Relaxed structures: Pm-3m RuAl(111) on I41/a BaMoO4(101)

5 cells of RuAl(111) on 2 of BaMoO4(101), with [1-21] along [11-1]; the film is strained by +3.1% and −2.6% in the plane and +0.2% along its normal. The learned potential PET-MAD placed the film on the substrate, for up to three pairs of terminations. DFT then relaxed up to 6 Å on each side of the interface, with the rest of the substrate held and the rest of the film rigid, and the same atoms of each slab alone.

The interface (35 Al, 16 Ba, 16 Mo, 64 O and 35 Ru atoms), relaxed in r2SCAN+rVV10:
166
Lattice="-2.7941 6.9035 0 -8.3823 -6.9035 0 0 0 46.08" pbc="T T F"
O -6.643 -0.126 7.1
O -1.054 -0.126 7.1
Ba -8.302 1.938 7.223
Ba -2.713 1.938 7.223
O -4.992 -2.453 7.399
O -2.198 4.451 7.399
O -7.763 -3.674 7.97
O -4.969 3.23 7.97
Mo -5.535 -0.971 8.172
Mo -2.741 5.932 8.172
O -9.715 0.104 8.434
O -4.127 0.104 8.434
O -6.934 1.824 9.421
O -1.345 1.824 9.421
Mo -8.382 -3.924 9.59
Mo -5.588 2.98 9.59
O -6.283 -1.331 9.75
O -3.488 5.572 9.75
O -9.041 -2.472 10.365
O -3.452 -2.472 10.365
O -7.056 -4.539 10.597
O -4.262 2.365 10.597
Ba -8.377 0.085 10.863
Ba -2.789 0.085 10.863
Ba -5.588 -2.768 12.135
Ba -2.794 4.136 12.135
O -6.887 1.877 12.378
O -1.299 1.877 12.378
O -10.484 -0.184 12.627
O -4.896 -0.184 12.627
O -7.69 -1.255 13.101
O -2.102 -1.255 13.101
Mo -8.382 -5.654 13.413
Mo -5.588 1.249 13.413
O -7.084 -4.467 13.644
O -4.29 2.437 13.644
O -9.681 -2.825 14.459
O -4.093 -2.825 14.459
Mo -8.382 -1.637 14.69
Mo -2.794 -1.637 14.69
O -6.28 0.867 15.002
O -0.692 0.867 15.002
O -9.074 -0.204 15.476
O -3.486 -0.204 15.476
O -7.084 -2.265 15.725
O -4.29 4.639 15.725
Ba -5.588 -4.524 15.968
Ba -2.794 2.38 15.968
Ba -5.588 -0.506 17.245
Ba -2.794 6.397 17.245
O -9.681 -2.765 17.488
O -4.093 -2.765 17.488
O -7.69 -4.826 17.737
O -4.896 2.078 17.737
O -7.69 1.007 18.211
O -2.102 1.007 18.211
Mo -8.382 -3.393 18.523
Mo -5.588 3.511 18.523
O -7.084 -2.205 18.754
O -4.29 4.699 18.754
O -9.681 -0.563 19.569
O -4.093 -0.563 19.569
Mo -8.382 0.625 19.8
Mo -2.794 0.625 19.8
O -9.074 -3.775 20.112
O -6.28 3.129 20.112
O -6.28 -4.846 20.586
O -3.486 2.058 20.586
O -7.084 -0.003 20.835
O -1.496 -0.003 20.835
Ba -5.588 -2.262 21.078
Ba -2.794 4.642 21.078
Ba -8.363 -5.139 22.357
Ba -5.577 1.805 22.355
O -4.238 -0.49 22.538
O -7.756 -2.562 22.808
O -4.896 4.438 22.792
O -4.929 -3.779 23.225
O -9.858 -0.69 23.157
Mo -2.872 -1.041 23.544
O -1.907 3.325 23.674
O -7.246 0.118 23.761
O -1.633 0.228 23.765
Mo -8.335 -1.265 23.888
O -7.087 -4.966 24.718
O -4.016 1.651 24.693
Mo -5.744 -3.825 24.801
O -6.359 -2.208 25.125
O -3.477 -1.452 25.113
Mo -2.638 2.682 25.158
O -8.749 -1.391 25.681
Ba -2.763 6.589 25.749
Ba -5.803 0.234 25.922
O -7.381 2.483 26.043
O -3.315 4.031 26.125
O -1.393 1.964 26.232
Ru -8.381 -1.413 27.788
Ru -7.475 3 28.045
Ru -4.112 4.244 28.043
Ru -8.773 -5.127 28.065
Ru -4.217 -0.269 28.25
Al -9.093 0.963 28.723
Al -6.098 -1.777 28.767
Al -1.791 -0.224 28.826
Al -5.187 2.157 28.847
Al -1.601 3.905 28.81
Ru -3.47 -2.27 29.381
Ru -7.429 -3.681 29.542
Ru -10.714 -0.767 29.589
Ru -6.814 0.498 29.607
Ru -2.871 1.917 29.632
Al -8.319 -1.32 30.47
Al -3.81 4.223 30.543
Al -8.888 -5.465 30.607
Al -4.427 0.1 30.621
Al -7.761 2.778 30.55
Ru -5.911 -1.826 31.328
Ru -1.998 -0.427 31.349
Ru -9.251 0.964 31.338
Ru -9.796 -3.15 31.35
Ru -5.332 2.366 31.37
Al -7.388 -3.653 32.194
Al -3.49 -2.253 32.188
Al -10.749 -0.867 32.196
Al -6.831 0.495 32.19
Al -2.907 1.882 32.209
Ru -8.32 -1.348 33.046
Ru -8.878 -5.484 33.093
Ru -4.412 0.032 33.083
Ru -7.762 2.801 33.061
Ru -3.849 4.178 33.06
Al -9.82 -3.193 33.931
Al -5.908 -1.812 33.931
Al -1.997 -0.431 33.931
Al -9.261 0.949 33.931
Al -5.349 2.33 33.931
Ru -7.405 -3.661 34.782
Ru -3.493 -2.28 34.782
Ru -10.758 -0.899 34.782
Ru -6.846 0.481 34.782
Ru -2.934 1.862 34.782
Al -8.896 -5.504 35.65
Al -8.338 -1.362 35.65
Al -4.426 0.018 35.65
Al -7.779 2.78 35.65
Al -3.867 4.161 35.65
Ru -9.831 -3.207 36.486
Ru -5.919 -1.826 36.486
Ru -2.007 -0.445 36.486
Ru -9.272 0.935 36.486
Ru -5.36 2.316 36.486
Al -7.418 -3.681 37.338
Al -3.506 -2.3 37.338
Al -10.771 -0.92 37.338
Al -6.859 0.461 37.338
Al -2.947 1.842 37.338
Ru -8.909 -5.522 38.256
Ru -8.35 -1.38 38.256
Ru -4.439 0.001 38.256
Ru -7.792 2.762 38.256
Ru -3.88 4.143 38.256
Al -5.949 -1.879 38.957
Al -2.038 -0.498 38.957
Al -9.302 0.882 38.957
Al -5.391 2.263 38.957
Al -1.479 3.644 38.957

The strained slab of Pm-3m RuAl(111) alone (35 Al and 35 Ru atoms), relaxed in r2SCAN+rVV10:
70
Lattice="-2.7941 6.9035 0 -8.3823 -6.9035 0 0 0 24" pbc="T T F"
Ru -8.931 -5.446 6.485
Ru -7.567 2.573 6.639
Ru -3.594 4.584 6.646
Ru -8.14 -1.069 6.705
Ru -4.651 0.216 6.685
Al -5.753 -1.964 7.233
Al -9.635 -3.155 7.276
Al -2.129 -0.227 7.3
Al -9.425 1.09 7.258
Al -5.124 2.672 7.261
Ru -6.763 0.586 7.77
Ru -7.351 -3.571 8.136
Ru -3.432 -2.162 8.113
Ru -10.737 -0.88 8.052
Ru -2.886 2.01 8.114
Al -8.862 -5.416 8.982
Al -4.954 -4.01 9.056
Al -8.278 -1.303 9.086
Al -4.329 0.112 9.088
Al -3.845 4.235 9.102
Ru -9.247 0.994 9.84
Ru -5.343 2.381 9.835
Ru -9.792 -3.13 9.865
Ru -5.864 -1.741 9.853
Ru -1.943 -0.35 9.87
Al -7.361 -3.595 10.704
Al -3.45 -2.214 10.7
Al -10.722 -0.844 10.708
Al -6.813 0.548 10.684
Al -2.915 1.935 10.707
Ru -8.858 -5.441 11.547
Ru -4.949 -4.065 11.564
Ru -8.303 -1.289 11.564
Ru -4.393 0.081 11.576
Ru -3.834 4.223 11.585
Al -9.798 -3.146 12.436
Al -5.886 -1.765 12.436
Al -1.974 -0.385 12.436
Al -9.239 0.996 12.436
Al -5.327 2.377 12.436
Ru -7.383 -3.614 13.287
Ru -3.471 -2.234 13.287
Ru -10.736 -0.853 13.287
Ru -6.824 0.528 13.287
Ru -2.912 1.909 13.287
Al -8.874 -5.458 14.155
Al -4.963 -4.077 14.155
Al -8.316 -1.316 14.155
Al -4.404 0.065 14.155
Al -3.845 4.207 14.155
Ru -9.808 -3.16 14.992
Ru -5.897 -1.779 14.992
Ru -1.985 -0.399 14.992
Ru -9.25 0.982 14.992
Ru -5.338 2.363 14.992
Al -7.395 -3.634 15.843
Al -3.484 -2.254 15.843
Al -10.748 -0.873 15.843
Al -6.837 0.508 15.843
Al -2.925 1.888 15.843
Ru -8.887 -5.476 16.761
Ru -4.975 -4.095 16.761
Ru -8.328 -1.334 16.761
Ru -4.416 0.047 16.761
Ru -3.858 4.189 16.761
Al -9.839 -3.213 17.462
Al -5.927 -1.832 17.462
Al -2.016 -0.452 17.462
Al -9.28 0.929 17.462
Al -5.369 2.31 17.462

The interface (35 Al, 16 Ba, 16 Mo, 64 O and 35 Ru atoms), relaxed in r2SCAN+rVV10:
166
Lattice="-2.7941 6.9035 0 -8.3823 -6.9035 0 0 0 46.08" pbc="T T F"
O -6.643 -0.126 6.962
O -1.054 -0.126 6.962
Ba -8.302 1.938 7.086
Ba -2.713 1.938 7.086
O -4.992 -2.453 7.261
O -2.198 4.451 7.261
O -7.763 -3.674 7.832
O -4.969 3.23 7.832
Mo -5.535 -0.971 8.035
Mo -2.741 5.932 8.035
O -9.715 0.104 8.296
O -4.127 0.104 8.296
O -6.934 1.824 9.284
O -1.345 1.824 9.284
Mo -8.382 -3.924 9.452
Mo -5.588 2.98 9.452
O -6.283 -1.331 9.613
O -3.488 5.572 9.613
O -9.041 -2.472 10.228
O -3.452 -2.472 10.228
O -7.056 -4.539 10.46
O -4.262 2.365 10.46
Ba -8.377 0.085 10.726
Ba -2.789 0.085 10.726
Ba -5.588 -2.768 11.998
Ba -2.794 4.136 11.998
O -6.887 1.877 12.241
O -1.299 1.877 12.241
O -10.484 -0.184 12.489
O -4.896 -0.184 12.489
O -7.69 -1.255 12.963
O -2.102 -1.255 12.963
Mo -8.382 -5.654 13.275
Mo -5.588 1.249 13.275
O -7.084 -4.467 13.506
O -4.29 2.437 13.506
O -9.681 -2.825 14.321
O -4.093 -2.825 14.321
Mo -8.382 -1.637 14.553
Mo -2.794 -1.637 14.553
O -6.28 0.867 14.864
O -0.692 0.867 14.864
O -9.074 -0.204 15.338
O -3.486 -0.204 15.338
O -7.084 -2.265 15.587
O -4.29 4.639 15.587
Ba -5.588 -4.524 15.83
Ba -2.794 2.38 15.83
Ba -5.588 -0.506 17.108
Ba -2.794 6.397 17.108
O -9.681 -2.765 17.351
O -4.093 -2.765 17.351
O -7.69 -4.826 17.599
O -4.896 2.078 17.599
O -7.69 1.007 18.073
O -2.102 1.007 18.073
Mo -8.382 -3.393 18.385
Mo -5.588 3.511 18.385
O -7.084 -2.205 18.616
O -4.29 4.699 18.616
O -9.681 -0.563 19.432
O -4.093 -0.563 19.432
Mo -8.382 0.625 19.663
Mo -2.794 0.625 19.663
O -9.074 -3.775 19.974
O -6.28 3.129 19.974
O -6.28 -4.846 20.448
O -3.486 2.058 20.448
O -7.084 -0.003 20.697
O -1.496 -0.003 20.697
Ba -5.588 -2.262 20.94
Ba -2.794 4.642 20.94
Ba -8.429 -5.127 22.258
Ba -5.521 1.851 22.264
O -4.196 -0.475 22.425
O -7.761 -2.527 22.532
O -9.883 -0.555 22.574
O -4.846 4.481 22.759
O -4.84 -3.761 23.311
Mo -8.381 -1.093 23.378
Mo -2.892 -1.034 23.502
O -7.14 0.17 23.503
O -1.664 0.243 23.822
O -1.975 3.176 23.759
O -6.993 -5.213 24.557
Mo -5.714 -4.024 24.836
O -4.055 1.501 24.806
O -3.574 -1.494 25.024
O -8.803 -1.422 25.034
Mo -2.603 2.427 25.225
O -6.418 -2.527 25.309
Ba -2.722 6.343 25.733
Ba -5.999 -0.03 25.87
O -1.326 1.681 26.32
O -7.491 2.31 26.264
O -3.198 3.748 26.342
Al -0.628 1.554 28.108
Al -7.594 2.59 28.105
Al -3.773 3.913 28.132
Al -8.177 -1.425 28.311
Al -3.984 -0.159 28.378
Ru -9.323 0.741 28.882
Ru -5.761 -1.907 28.954
Ru -1.679 -0.626 29.006
Ru -5.172 2.046 29.017
Ru -9.709 -3.227 29.093
Al -7.245 -3.81 29.798
Al -3.309 -2.464 29.799
Al -6.77 0.327 29.856
Al -2.767 1.701 29.898
Al -10.6 -1.037 30.006
Ru -7.654 2.607 30.589
Ru -8.778 -5.619 30.684
Ru -3.728 3.966 30.681
Ru -8.179 -1.526 30.77
Ru -4.258 -0.172 30.771
Al -5.755 -2.014 31.545
Al -9.141 0.797 31.529
Al -9.703 -3.365 31.616
Al -1.837 -0.618 31.579
Al -5.236 2.145 31.565
Ru -7.264 -3.828 32.403
Ru -3.351 -2.465 32.399
Ru -6.713 0.307 32.412
Ru -2.811 1.678 32.437
Ru -10.61 -1.055 32.463
Al -7.643 2.601 33.223
Al -3.737 3.981 33.25
Al -8.767 -5.668 33.254
Al -8.188 -1.544 33.298
Al -4.296 -0.172 33.292
Ru -9.696 -3.387 34.151
Ru -5.784 -2.006 34.151
Ru -1.872 -0.626 34.151
Ru -9.137 0.755 34.151
Ru -5.225 2.136 34.151
Al -7.278 -3.852 35.02
Al -3.366 -2.471 35.02
Al -10.631 -1.091 35.02
Al -6.719 0.29 35.02
Al -2.807 1.671 35.02
Ru -8.773 -5.698 35.843
Ru -8.214 -1.556 35.843
Ru -4.302 -0.175 35.843
Ru -7.655 2.587 35.843
Ru -3.743 3.967 35.843
Al -9.709 -3.409 36.677
Al -5.797 -2.028 36.677
Al -1.886 -0.647 36.677
Al -9.15 0.734 36.677
Al -5.239 2.114 36.677
Ru -7.289 -3.873 37.648
Ru -3.378 -2.492 37.648
Ru -10.642 -1.112 37.648
Ru -6.731 0.269 37.648
Ru -2.819 1.65 37.648
Al -8.796 -5.739 38.413
Al -8.238 -1.597 38.413
Al -4.326 -0.217 38.413
Al -7.679 2.545 38.413
Al -3.767 3.925 38.413
Ru -9.749 -3.463 39.1
Ru -5.837 -2.082 39.1
Ru -1.925 -0.702 39.1
Ru -9.19 0.679 39.1
Ru -5.278 2.06 39.1

The strained slab of Pm-3m RuAl(111) alone (35 Al and 35 Ru atoms), relaxed in r2SCAN+rVV10:
70
Lattice="-2.7941 6.9035 0 -8.3823 -6.9035 0 0 0 24" pbc="T T F"
Al -8.742 -5.605 6.593
Al -8.183 -1.463 6.593
Al -4.271 -0.082 6.593
Al -7.624 2.679 6.593
Al -3.712 4.06 6.593
Ru -9.696 -3.345 7.261
Ru -5.784 -1.965 7.261
Ru -1.872 -0.584 7.261
Ru -9.137 0.797 7.261
Ru -5.225 2.177 7.261
Al -7.268 -3.806 8.197
Al -3.356 -2.425 8.197
Al -10.621 -1.044 8.197
Al -6.709 0.336 8.197
Al -2.797 1.717 8.197
Ru -8.767 -5.662 9.043
Ru -8.208 -1.52 9.043
Ru -4.296 -0.14 9.043
Ru -7.649 2.622 9.043
Ru -3.738 4.002 9.043
Al -9.7 -3.364 9.867
Al -5.788 -1.983 9.867
Al -1.876 -0.603 9.867
Al -9.141 0.778 9.867
Al -5.229 2.159 9.867
Ru -7.28 -3.823 10.743
Ru -3.368 -2.443 10.743
Ru -10.633 -1.062 10.743
Ru -6.721 0.319 10.743
Ru -2.81 1.699 10.743
Al -8.776 -5.672 11.589
Al -8.217 -1.53 11.589
Al -4.306 -0.15 11.589
Al -7.658 2.612 11.589
Al -3.747 3.992 11.589
Ru -9.711 -3.377 12.47
Ru -5.799 -1.996 12.47
Ru -1.888 -0.615 12.47
Ru -9.152 0.766 12.47
Ru -5.24 2.146 12.47
Al -7.293 -3.842 13.339
Al -3.381 -2.461 13.339
Al -10.646 -1.08 13.339
Al -6.734 0.3 13.339
Al -2.823 1.681 13.339
Ru -8.788 -5.687 14.162
Ru -8.229 -1.545 14.162
Ru -4.317 -0.164 14.162
Ru -7.67 2.597 14.162
Ru -3.758 3.978 14.162
Al -9.725 -3.398 14.996
Al -5.813 -2.017 14.996
Al -1.901 -0.637 14.996
Al -9.166 0.744 14.996
Al -5.254 2.125 14.996
Ru -7.305 -3.863 15.967
Ru -3.393 -2.482 15.967
Ru -10.658 -1.101 15.967
Ru -6.746 0.28 15.967
Ru -2.834 1.66 15.967
Al -8.812 -5.729 16.732
Al -8.253 -1.587 16.732
Al -4.341 -0.206 16.732
Al -7.694 2.555 16.732
Al -3.782 3.936 16.732
Ru -9.764 -3.453 17.419
Ru -5.852 -2.072 17.419
Ru -1.941 -0.691 17.419
Ru -9.205 0.689 17.419
Ru -5.294 2.07 17.419
